Relaxed structures: amorphous Zn78Sn14Ga8 oxide

A learned potential made each cell by melting and quenching, and DFT then relaxed it at 0 K.

A cell of the glass, with its volume free (Ga4O54Sn6Zn36), relaxed in r2SCAN+rVV10:
100
Lattice="10.582 0 0 0 10.582 0 0 0 10.582" pbc="T T T"
Zn 4.881 1.742 0.183
O 8.086 6.254 0.269
Zn 5.182 9.596 0.304
Ga 1.191 5.186 0.413
O 1.085 9.656 0.513
O 0.784 6.978 0.554
O 8.613 2.136 0.781
Sn 6.038 6.73 0.844
Sn 2.083 0.821 1.043
O 3.303 2.451 1.008
O 5.769 3.581 0.971
O 6.305 0.505 1.066
O 8.779 9.16 1.135
Zn 3.169 7.638 1.362
Ga 4.002 4.085 1.513
Zn 10.566 8.551 1.637
Zn 10.122 3.243 1.7
O 4.269 5.897 1.73
O 5.021 8.351 1.733
Zn 8.251 0.324 1.765
Zn 7.255 3.186 2.129
Zn 8.745 6.321 2.144
O 1.031 4.675 2.187
O 0.818 1.874 2.346
O 3.231 0.136 2.619
O 6.95 6.723 2.601
O 8.776 4.344 2.732
Zn 5.141 0.577 2.787
O 2.442 7.443 3.124
O 9.959 7.481 3.119
O 6.301 2.126 3.456
O 3.685 3.922 3.464
Zn 0.933 6.314 3.504
Zn 6.066 8.205 3.479
O 8.875 0.33 3.608
Zn 1.769 3.398 3.582
Zn 3.881 6.005 3.718
Zn 2.486 9.311 3.681
Zn 0.179 0.944 3.895
Zn 9.436 9.052 4.212
O 6.017 10.002 4.166
O 0.699 9.778 4.42
Ga 9.126 4.736 4.543
Zn 5.06 3.044 4.618
Zn 7.353 0.95 4.664
O 0.403 4.896 4.826
O 5.234 7.01 4.776
O 1.186 2.199 5.104
O 8.285 6.27 5.156
O 8.68 3.239 5.467
O 2.872 5.848 5.519
O 3.108 9.227 5.564
Zn 4.782 10.163 5.626
O 4.432 1.572 5.789
Zn 6.469 6.017 5.885
Zn 3.796 7.551 6.031
O 5.796 4.169 6.148
O 0.456 7.41 6.059
O 8.821 9.182 6.109
Zn 10.29 2.622 6.23
Zn 1.245 9.184 6.187
Zn 2.662 2.097 6.329
O 7.202 1.27 6.57
Sn 1.23 5.585 6.667
Sn 9.142 7.307 6.706
Zn 4.078 4.802 6.768
Zn 7.4 3.223 6.939
Zn 8.598 0.139 7.292
O 2.352 3.938 7.34
O 9.882 5.392 7.404
Zn 5.449 1.184 7.483
O 4.593 6.622 7.5
O 5.116 9.713 7.606
O 9.97 1.636 7.817
O 7.508 6.727 7.754
O 2.808 1.397 8.113
O 1.48 9.528 8.111
Zn 5.871 7.889 8.226
O 1.737 6.483 8.413
Zn 0.948 0.751 8.543
Zn 3.461 10.099 8.555
O 7.965 3.82 8.767
O 9.667 7.772 8.978
O 5.84 2.127 9.105
O 8.284 10.401 9.139
Zn 2.442 3.024 9.234
Sn 8.886 5.598 9.165
Zn 3.615 6.194 9.22
Sn 1.226 8.105 9.523
Zn 9.696 2.582 9.601
Zn 6.206 4.011 9.658
O 5.481 5.755 9.785
Zn 7.359 1.231 10
O 3.224 7.991 10.035
O 6.484 8.345 10.028
Ga 8.334 8.773 9.994
O 0.994 1.865 10.148
O 10.258 4.427 10.199
O 2.818 4.639 10.306
O 3.692 0.14 10.389

A cell of the glass, with its volume free (Ga4O53Sn6Zn35), relaxed in r2SCAN+rVV10:
98
Lattice="10.6027 0 0 0 10.6027 0 0 0 10.6027" pbc="T T T"
O 6.086 7.248 0.072
O 4.194 2.914 0.172
Zn 6.535 9.144 0.432
Sn 7.844 6.4 0.782
O 7.128 1.985 0.881
O 0.711 8.623 0.855
O 3.116 5.628 1.016
Zn 0.767 0.05 1.057
O 9.427 0.363 1.212
Zn 4.915 6.308 1.425
Zn 3.601 9.024 1.431
O 2.721 0.094 1.452
Zn 10.433 4.406 1.527
Zn 3.448 3.318 1.85
O 5.416 9.826 1.787
O 6.503 5.247 1.901
O 9.534 6.104 1.871
Zn 5.94 1.022 2.138
O 7.61 8.129 2.083
Zn 8.555 1.848 2.257
Zn 0.217 7.567 2.329
O 1.524 3.688 2.419
Zn 8.67 9.766 2.593
O 4.121 7.611 2.701
O 9.457 3.37 2.944
Zn 2.508 5.432 2.884
O 4.354 1.81 2.965
O 0.682 0.845 3.185
Zn 2.765 0.576 3.3
Zn 5.853 8.541 3.255
O 7.49 0.582 3.43
O 4.098 4.438 3.522
Zn 5.929 5.184 3.739
O 1.363 6.693 3.713
O 9.824 8.605 3.683
Zn 8.435 7.152 3.763
Sn 0.551 2.682 3.94
Zn 3.037 7.77 4.304
O 6.55 6.886 4.384
Zn 0.501 9.921 4.44
O 2.477 9.638 4.508
Zn 8.38 3.819 4.636
Sn 4.447 2.777 4.736
O 2.383 2.108 4.896
O 9.11 5.684 4.901
O 6.424 3.655 4.978
Ga 0.333 5.972 5.129
O 5.608 9.275 5.14
Zn 6.721 0.368 5.203
O 1.081 4.292 5.28
O 9.619 2.497 5.365
O 4.941 1.152 5.796
Zn 3.837 10.161 5.838
O 3.867 7.117 5.935
O 10.014 10.274 5.951
Sn 5.872 7.54 6.184
O 3.924 3.727 6.475
O 0.628 7.157 6.471
Sn 2.008 3.142 6.658
O 8.063 7.921 6.779
Zn 9.935 8.574 6.777
O 7.499 0.841 6.903
Sn 9.448 1.281 6.933
Zn 5.923 3.969 6.941
Zn 8.471 6.005 6.877
O 6.488 5.796 7.133
Zn 2.395 7.455 7.157
O 0.891 1.601 7.332
O 2.878 9.388 7.476
O 9.576 4.72 7.644
O 5.667 8.277 8.07
Zn 6.129 1.075 8.271
Zn 1.425 10.48 8.28
O 1.947 3.819 8.525
O 10.427 9.372 8.545
O 5.813 3.012 8.579
Zn 7.764 8.641 8.551
Zn 0.448 5.201 8.752
Ga 4.248 9.229 8.782
O 9.21 1.972 8.851
O 4.03 5.749 8.882
Zn 3.918 3.817 9.03
Zn 5.897 6.251 8.987
O 4.551 0.375 9.133
Zn 8.675 3.882 9.147
O 1.293 6.859 9.176
Zn 0.591 2.477 9.484
O 7.231 10.14 9.567
O 1.499 0.906 9.947
O 8.839 7.426 9.862
Ga 10.581 8.109 9.867
O 7.32 4.933 9.982
Ga 2.909 6.59 10.07
O 3.493 8.346 10.207
Zn 8.403 0.87 10.254
O 10.375 4.044 10.284
Zn 3.409 1.101 10.512
Zn 6.182 3.402 10.596

A cell of the glass, with its volume free (Ga4O56Sn7Zn36), relaxed in r2SCAN+rVV10:
103
Lattice="10.616 0 0 0 10.616 0 0 0 10.616" pbc="T T T"
Zn 4.875 5.375 0.118
O 6.463 6.525 0.07
O 3.094 9.581 0.327
O 7.492 3.853 0.432
Zn 0.276 5.736 0.492
O 8.15 1.269 0.648
O 3.797 6.803 0.855
Sn 6.298 2.285 0.982
Zn 2.781 3.321 1.023
O 1.074 7.52 1.131
Zn 4.809 9.605 1.135
Zn 7.788 9.884 1.126
Sn 10.14 1.64 1.29
O 4.743 3.782 1.346
Zn 10.101 8.502 1.343
Zn 1.923 0.028 1.378
O 5.001 0.912 1.594
O 1.581 4.749 1.687
O 1.555 2.036 1.893
Zn 6.625 7.153 1.858
O 8.336 8.125 2.096
O 10.454 10.422 2.145
Zn 8.166 4.392 2.188
Zn 2.558 6.372 2.313
O 9.701 5.582 2.433
O 5.41 8.49 2.746
O 9.649 2.852 2.831
O 7.569 0.062 2.983
O 6.833 2.881 3.007
Ga 0.303 4.293 2.994
O 6.84 5.619 3.103
O 2.606 10.591 3.274
Zn 4.404 0.869 3.415
Sn 5.331 4.237 3.355
Zn 8.809 6.943 3.627
Zn 1.97 1.829 3.721
O 3.982 5.574 3.74
Zn 9.316 10.101 3.727
Ga 6.463 9.542 3.897
O 4.108 2.732 4.045
O 2.377 7.407 3.991
Zn 1.649 9.148 4.012
Zn 4.374 7.483 4.105
O 10.324 8.447 4.123
Zn 8.197 2.069 4.254
O 1.235 4.309 4.541
O 5.149 10.449 4.849
O 7.508 8.515 5.012
Zn 2.252 5.861 5.182
O 8.939 0.508 5.342
O 1.891 1.872 5.603
O 9.296 3.236 5.645
O 8.961 6.422 5.62
Zn 3.403 3.273 5.766
O 4.874 7.619 5.978
Sn 10.305 7.917 6.018
Zn 0.54 3.342 6.076
O 1.443 9.328 6.059
Zn 6.895 7.049 6.167
Zn 5.518 1.025 6.272
Zn 8.272 4.698 6.289
O 6.269 5.023 6.256
O 6.955 2.271 6.405
Zn 7.895 9.852 6.431
O 3.175 4.962 6.641
Ga 1.96 0.389 6.693
O 1.036 6.689 6.773
Zn 8.838 1.778 6.874
Zn 4.718 9.183 7.072
O 4.421 2.431 7.207
Zn 4.638 6.128 7.245
Zn 2.297 8.139 7.437
O 9.41 8.976 7.463
O 6.327 10.179 7.468
Sn 6.042 3.534 7.736
O 3.467 10.582 7.657
O 0.654 1.008 7.849
O 0.832 3.768 7.934
O 7.095 7.216 8.11
O 7.926 4.058 8.311
Zn 0.34 5.628 8.325
O 8.742 0.944 8.618
Zn 2.835 4.469 8.568
O 3.918 7.756 8.58
O 4.87 4.819 8.835
Zn 3.985 1.419 8.911
O 1.167 8.712 8.949
Zn 8.673 7.762 9.035
Sn 10.355 10.174 8.974
Zn 6.916 0.275 9.173
Ga 0.932 2.374 9.234
Zn 5.825 7.911 9.419
O 5.855 1.975 9.533
O 1.869 5.897 9.567
O 9.596 6.116 9.634
O 2.727 2.722 9.72
Zn 8.575 2.74 9.651
Zn 7.733 5.421 9.748
Sn 2.489 7.77 10.257
O 9.182 9.174 10.271
O 0.63 0.717 10.392
O 10.314 3.139 10.47
O 6.295 9.522 10.45

A cell of the glass, with its volume free (Ga2O53Sn7Zn36), relaxed in r2SCAN+rVV10:
98
Lattice="10.4984 0 0 0 10.4984 0 0 0 10.4984" pbc="T T T"
O 4.849 7.358 0.227
Sn 9.55 1.776 0.255
O 8.138 0.356 0.409
Zn 9.29 4.562 0.403
O 5.668 4.696 0.352
Sn 6.555 6.447 0.832
O 7.415 8.305 0.839
Zn 6.368 10.184 0.79
Zn 1.27 6.701 0.966
Sn 9.183 9.257 1.136
O 0.276 0.35 1.163
O 2.971 2.256 1.153
O 2.871 10.116 1.239
Zn 4.405 3.648 1.41
O 5.922 2.245 1.491
Zn 1.707 3.774 1.472
Zn 3.911 8.544 1.539
O 8.068 5.356 1.653
O 10.338 7.761 1.847
O 9.023 2.742 1.967
Zn 7.265 3.484 2.239
O 0.604 5.208 2.265
O 5.437 9.679 2.434
Sn 2.004 0.86 2.483
O 3.486 4.59 2.839
Zn 9.476 6.172 2.774
O 6.07 6.842 2.849
O 2.806 7.44 2.76
Zn 5.46 1.048 2.89
O 8.708 9.426 3.131
O 1.255 2.546 3.267
Zn 4.291 6.287 3.345
Zn 6.867 8.697 3.311
Zn 9.931 2.86 3.639
Zn 10.38 8.565 3.673
O 6.333 4.007 3.84
Zn 1.688 5.774 3.755
O 3.664 1.34 3.858
O 1.307 10.007 3.925
Zn 3.173 3.268 4.216
Zn 6.929 5.785 4.259
O 8.71 6.399 4.527
Zn 2.534 8.31 4.551
O 6.378 1.155 4.699
O 0.818 7.25 4.769
O 8.911 3.339 5.123
O 4.059 7.083 5.229
O 2.185 4.598 5.289
O 6.856 8.66 5.294
Ga 4.584 1.128 5.468
Sn 6.86 3.059 5.521
Ga 0.732 10.367 5.71
Zn 8.607 8 5.79
O 4.708 2.911 6.013
Zn 7.516 10.487 5.977
O 1.236 1.504 6.232
Zn 1.029 3.391 6.218
Zn 9.11 5.214 6.151
Zn 5.202 8.346 6.198
O 9.488 9.857 6.174
O 7.082 4.925 6.397
Zn 3.336 5.73 6.423
O 1.879 9.075 6.473
O 4.673 10.325 6.692
Zn 0.84 7.403 6.767
O 7.366 1.857 7.088
O 9.481 6.98 7.162
O 10.164 4.129 7.483
O 1.97 6.211 7.847
Zn 3.237 9.53 7.848
Zn 8.876 2.715 7.937
Zn 4.083 3.322 7.885
O 7.269 9.666 7.923
O 2.161 3.277 8.036
O 4.486 5.259 8.033
Zn 6.377 5.568 8.013
O 4.446 7.965 8.027
Zn 5.983 0.681 8.246
Zn 1.322 1.514 8.217
Zn 9.117 10.022 8.304
O 9.953 1.234 8.777
Sn 1.056 4.676 8.976
O 2.391 0.222 9.057
O 4.998 2.18 9.082
Zn 9.146 7.187 9.064
Zn 6.115 8.493 9.093
Sn 3.52 6.621 9.339
O 7.202 6.694 9.277
O 9.93 8.911 9.718
O 8.248 3.177 9.801
O 5.216 10.139 9.799
O 10.293 5.915 9.954
Zn 6.373 2.989 10.127
O 2.231 7.861 10.233
Zn 3.772 0.967 10.31
Zn 1.397 9.588 10.303
O 2.516 5.136 10.38
O 0.414 3.298 10.459

A cell of the glass, with its volume free (Ga4O53Sn6Zn35), relaxed in r2SCAN+rVV10:
98
Lattice="10.5539 0 0 0 10.5539 0 0 0 10.5539" pbc="T T T"
O 8.316 1.039 0.178
O 0.752 1.909 0.244
Zn 0.764 5.542 0.216
O 4.547 8.002 0.152
Sn 5.284 3.972 0.305
Ga 3.578 6.424 0.536
O 9.626 4.55 0.586
Zn 6.361 7.545 0.761
O 2.244 10.072 0.853
Zn 4.159 9.74 0.988
Zn 2.274 2.819 1.105
O 10.098 9.251 1.078
Sn 6.682 0.7 1.234
Zn 9.911 0.834 1.22
O 2.529 4.787 1.249
O 5.21 5.637 1.39
O 8.032 6.76 1.357
Sn 1.34 8.324 1.548
O 6.914 9.287 1.613
O 5.94 2.651 1.664
O 0.474 6.591 2.068
Zn 8.647 8.441 2.164
O 3.061 7.213 2.298
Zn 9.324 5.471 2.382
Zn 1.736 0.362 2.684
O 2.595 2.083 2.866
O 4.6 10.199 2.879
O 10.444 1.082 3.033
O 7.429 1.079 3.072
Sn 2.084 5.562 3.113
O 0.527 4.281 3.304
Zn 5.608 5.821 3.314
O 1.573 9.155 3.374
Ga 6.715 2.73 3.498
Zn 3.815 8.503 3.627
Zn 6.482 9.517 3.68
Zn 4.044 1.231 3.887
Zn 0.862 2.523 3.893
O 6.876 4.477 3.89
O 5.644 7.645 3.887
O 8.518 9.211 3.961
O 9.017 6.019 4.196
Zn 9.138 0.485 4.347
O 3.879 5.279 4.37
O 5.448 2.24 4.774
O 1.472 6.276 4.91
Zn 9.032 7.734 5.042
Zn 10.511 5.034 5.071
Zn 1.176 8.736 5.234
O 3.119 8.313 5.471
O 3.242 0.833 5.594
O 8.317 1.753 5.563
Zn 4.875 3.868 5.613
Zn 7.783 5.204 5.587
O 5.909 9.839 5.671
O 0.849 2.853 5.817
Zn 5.938 7.853 5.786
O 0.503 0.072 5.907
Zn 6.566 1.068 6.071
Sn 3.107 6.329 6.134
Zn 4.041 9.831 6.341
Ga 1.747 1.368 6.442
O 7.624 7.163 6.387
O 10.353 7.967 6.429
Zn 9.598 2.794 6.594
O 9.493 4.807 6.702
O 6.378 4.45 6.801
O 3.414 4.343 6.853
O 4.775 6.996 7.123
Zn 10.122 9.744 7.27
Zn 0.059 6.183 7.599
O 1.946 6.648 7.722
O 6.201 1.486 7.99
Zn 7.218 3.237 8.048
Ga 8.019 7.729 8.06
O 2.429 1.752 8.204
Zn 5.711 5.645 8.227
O 3.729 9.647 8.286
O 8.97 2.39 8.407
O 8.514 9.514 8.392
Sn 2.773 3.817 8.648
Zn 2.171 8.301 8.667
Zn 7.873 0.751 8.845
Zn 4.46 0.974 8.821
Zn 4.972 8.297 8.794
O 0.758 9.622 8.864
O 0.968 4.381 9.139
O 9.398 6.913 9.069
O 6.607 7.287 9.165
O 4.111 5.248 9.53
Zn 1.617 0.552 9.714
O 6.824 4.397 9.651
Zn 10.039 3.123 9.843
Zn 9.838 8.727 9.817
O 3.798 2.741 10.156
Zn 8.282 5.671 10.28
O 5.302 0.299 10.441
O 1.886 7.249 10.406

A cell of the glass, with its volume free (Ga4O53Sn6Zn35), relaxed in r2SCAN+rVV10:
98
Lattice="10.528 0 0 0 10.528 0 0 0 10.528" pbc="T T T"
O 6.368 4.217 0.077
Sn 6.746 0.399 0.169
O 4.311 6.822 0.176
O 9.198 4.582 0.393
O 1.542 5.566 0.456
O 8.033 1.809 0.737
O 10.404 10.405 0.799
O 0.716 2.465 0.892
Zn 5.864 7.998 0.913
Zn 0.753 7.124 0.99
Zn 3.283 5.392 1.131
O 3.6 3.393 1.296
O 7.535 9.387 1.29
Zn 3.687 10.493 1.265
Zn 5.579 3.049 1.501
O 5.398 1.093 1.623
Zn 9.609 1.653 1.892
Zn 8.43 4.316 2.135
Ga 2.083 2.739 2.181
O 1.222 8.2 2.428
Zn 0.854 10.06 2.445
O 6.506 7.049 2.548
O 4.251 9.043 2.467
O 2.317 0.894 2.577
O 6.636 3.875 2.862
Zn 5.538 5.432 3.124
O 3.682 5.733 3.066
Zn 8.31 9.625 3.071
O 1.244 4.068 3.182
O 9.48 5.697 3.289
Zn 3.032 7.73 3.338
O 9.816 0.318 3.412
Zn 5.16 0.376 3.383
O 9.094 2.923 3.448
Zn 5.74 8.378 3.727
Zn 7.897 6.625 3.909
Zn 0.178 7.289 3.958
O 6.724 10.012 4.15
Ga 10.173 4.216 4.258
O 9.017 8.188 4.265
O 3.145 2.934 4.53
Zn 2.445 1.04 4.566
Sn 2.493 4.915 4.612
Zn 7.32 3.416 4.655
O 1.872 6.856 4.651
O 6.496 5.56 4.908
O 4.223 0.412 5.039
O 4.564 7.78 5.145
Ga 10.102 0.68 5.198
O 1.229 10.344 5.418
O 8.712 4.319 5.768
O 0.751 4.704 5.767
Zn 6.724 0.361 5.902
Zn 4.4 2.386 5.858
O 6.339 2.313 5.955
O 0.153 2.185 6.109
Zn 8.709 8.643 6.135
Zn 4.109 9.33 6.144
O 3.726 5.023 6.246
O 8.674 0.112 6.265
Sn 5.303 6.307 6.318
O 7.224 7.529 6.749
Zn 7.997 5.78 6.869
Sn 10.04 3.788 7.199
O 10.262 8.358 7.222
Zn 1.219 9.557 7.229
O 5.675 9.979 7.294
Zn 1.614 1.832 7.441
O 3.509 1.795 7.532
O 6.38 4.885 7.706
Zn 6.582 2.902 7.806
Zn 2.538 4.922 7.899
O 3.054 9.333 7.91
Zn 9.097 0.698 8.134
O 4.901 7.116 8.091
O 9.48 5.565 8.183
O 8.59 2.678 8.258
O 1.883 6.687 8.306
O 0.505 0.531 8.402
Ga 0.127 7.028 8.368
Zn 6.638 8.542 8.404
O 1.085 3.588 8.466
Sn 4.336 0.256 8.611
Zn 3.314 7.663 9.092
O 3.905 4.445 9.159
O 7.922 10.06 9.183
O 5.73 1.709 9.265
Sn 5.511 5.628 9.461
Zn 3.837 2.739 9.918
O 6.959 7.083 9.852
Zn 8.025 3.29 10.04
Zn 8.579 6.171 10.119
O 10.008 7.552 10.101
O 5.229 9.605 10.109
Zn 1.053 0.9 10.214
O 3.068 0.885 10.156
Zn 0.536 4.104 10.389
Zn 9.139 9.236 10.526
